Relaxed structures: P42/mnm MgF2(110) on Fm-3m CsH(100)

2 cells of MgF2(110) on 2 of CsH(100), with [1-10] along [001]; the film is strained by +4.3% and −2.6% in the plane and −1.0% along its normal. The learned potential PET-MAD placed the film on the substrate, for up to three pairs of terminations. DFT then relaxed up to 6 Å on each side of the interface, with the rest of the substrate held and the rest of the film rigid, and the same atoms of each slab alone.

The interface (12 Cs, 48 F, 12 H and 24 Mg atoms), relaxed in r2SCAN+rVV10:
96
Lattice="4.4652 4.4652 0 -4.4652 4.4652 0 0 0 50.4" pbc="T T F"
Cs -2.233 6.696 6.734
Cs 2.232 6.696 6.734
H -0.005 4.459 6.799
H -0.005 8.924 6.799
H 2.224 2.231 9.874
Cs -4.454 4.474 9.888
Cs 0.012 4.474 9.888
H 2.224 6.696 9.874
H 0 0 13.054
Cs -2.233 2.233 13.054
Cs 2.233 2.233 13.054
H 0 4.465 13.054
Cs 0 0 16.211
H -2.233 2.233 16.211
H 2.233 2.233 16.211
Cs 0 4.465 16.211
Cs -2.147 6.704 19.307
Cs 2.199 6.664 19.285
H 0.056 0.07 19.409
H 0.012 4.373 19.36
H -1.782 6.699 22.185
Cs 0.067 4.256 22.692
Cs -4.19 4.57 22.796
H 2.308 5.096 24.204
F 0.111 2.443 24.939
F -2.105 4.62 24.899
Mg 2.37 4.758 26.037
Mg 1.289 1.359 26.108
F 2.665 2.72 26.062
F 0.328 5.001 26.102
F -0.058 8.871 26.091
Mg -0.989 3.567 26.165
F 2.054 6.744 26.325
Mg 0.115 6.931 26.358
F 0.17 2.468 27.447
F -2.071 4.761 27.456
F 2.366 4.68 28.095
F 0.087 6.919 28.234
F 0.372 0.475 29.417
Mg 0.133 2.464 29.406
F -1.858 2.711 29.405
Mg 3.46 3.598 29.444
F -0.105 4.451 29.427
Mg -2.098 4.708 29.415
Mg 1.261 5.803 29.424
F 2.113 2.23 29.454
F 2.365 4.703 30.692
F 0.132 6.935 30.692
F 0.132 2.472 31.386
F -2.1 4.705 31.386
Mg 1.249 1.355 32.645
F 2.606 2.718 32.646
Mg -0.984 3.588 32.645
F 4.355 4.458 32.645
Mg 2.364 4.705 32.645
F 0.374 4.951 32.646
F 2.123 6.691 32.645
Mg 0.132 6.937 32.645
F 0.132 2.47 33.903
F -2.1 4.703 33.903
F 2.365 4.705 34.598
F 0.132 6.937 34.598
F 0.374 0.486 35.858
F 2.123 2.226 35.856
Mg 0.132 2.472 35.856
F -1.859 2.718 35.858
Mg 3.481 3.588 35.856
F -0.11 4.458 35.856
Mg -2.101 4.705 35.856
Mg 1.249 5.82 35.856
F 2.365 4.703 37.114
F 0.132 6.935 37.114
F 0.132 2.472 37.809
F -2.1 4.705 37.809
Mg 1.247 1.354 39.031
Mg -0.985 3.587 39.031
F 2.602 2.71 39.075
F 4.357 4.463 39.075
Mg 2.363 4.703 39.117
F 0.37 4.942 39.075
F 2.124 6.696 39.075
Mg 0.13 6.935 39.117
F 0.136 2.473 40.311
F -2.097 4.706 40.311
F 2.362 4.701 41.076
F 0.129 6.934 41.076
Mg 0.132 2.471 42.211
Mg -2.101 4.703 42.211
F 0.408 0.514 42.412
F 2.089 2.195 42.426
F -1.825 2.746 42.412
F -0.143 4.427 42.426
Mg 3.482 3.586 42.489
Mg 1.25 5.819 42.489
F 2.374 4.709 43.599
F 0.141 6.941 43.599

The strained slab of P42/mnm MgF2(110) alone (48 F and 24 Mg atoms), relaxed in r2SCAN+rVV10:
72
Lattice="4.4652 4.4652 0 -4.4652 4.4652 0 0 0 32" pbc="T T F"
F 0.192 2.407 6.654
F -2.044 4.637 6.654
Mg -0.945 3.503 7.747
Mg -3.177 5.736 7.747
F 2.128 6.575 7.807
F -0.105 8.808 7.807
F 0.445 4.893 7.865
F -1.787 7.125 7.865
Mg 2.404 4.619 8.031
Mg 0.172 6.852 8.031
F 0.156 2.372 9.173
F -2.079 4.602 9.173
F 2.412 4.627 9.936
F 0.181 6.861 9.936
Mg 0.169 2.385 11.13
Mg -2.063 4.617 11.13
F -1.821 2.627 11.18
F -0.069 4.379 11.162
F -4.054 4.859 11.18
Mg 1.288 5.736 11.215
F -2.301 6.612 11.162
Mg -0.944 7.968 11.215
F 2.402 4.617 12.44
F 0.169 6.849 12.44
F 0.169 2.386 13.134
F -2.063 4.619 13.134
Mg -0.947 3.502 14.392
Mg 2.401 4.619 14.392
F 0.411 4.864 14.394
Mg -3.179 5.734 14.392
F 2.16 6.605 14.392
Mg 0.169 6.851 14.392
F -1.822 7.097 14.394
F -0.073 8.837 14.392
F 0.169 2.384 15.651
F -2.063 4.617 15.651
F 2.402 4.619 16.345
F 0.169 6.851 16.345
Mg 0.169 2.386 17.604
F -1.822 2.632 17.605
F -0.073 4.372 17.604
Mg -2.064 4.619 17.604
F -4.054 4.864 17.605
Mg 1.286 5.734 17.604
F -2.306 6.605 17.604
Mg -0.947 7.967 17.604
F 2.402 4.617 18.862
F 0.169 6.849 18.862
F 0.169 2.386 19.557
F -2.063 4.619 19.557
Mg -0.948 3.5 20.779
F 0.407 4.856 20.823
Mg -3.181 5.733 20.779
F 2.161 6.61 20.823
F -1.826 7.089 20.823
F -0.071 8.842 20.823
Mg 2.4 4.617 20.865
Mg 0.167 6.849 20.865
F 0.173 2.387 22.059
F -2.06 4.62 22.059
F 2.399 4.615 22.824
F 0.166 6.847 22.824
Mg 0.168 2.384 23.958
Mg -2.064 4.617 23.958
F -1.788 2.66 24.16
F -0.106 4.341 24.173
F -4.021 4.893 24.16
Mg 1.287 5.732 24.237
F -2.339 6.574 24.173
Mg -0.946 7.965 24.237
F 2.411 4.623 25.347
F 0.179 6.855 25.347
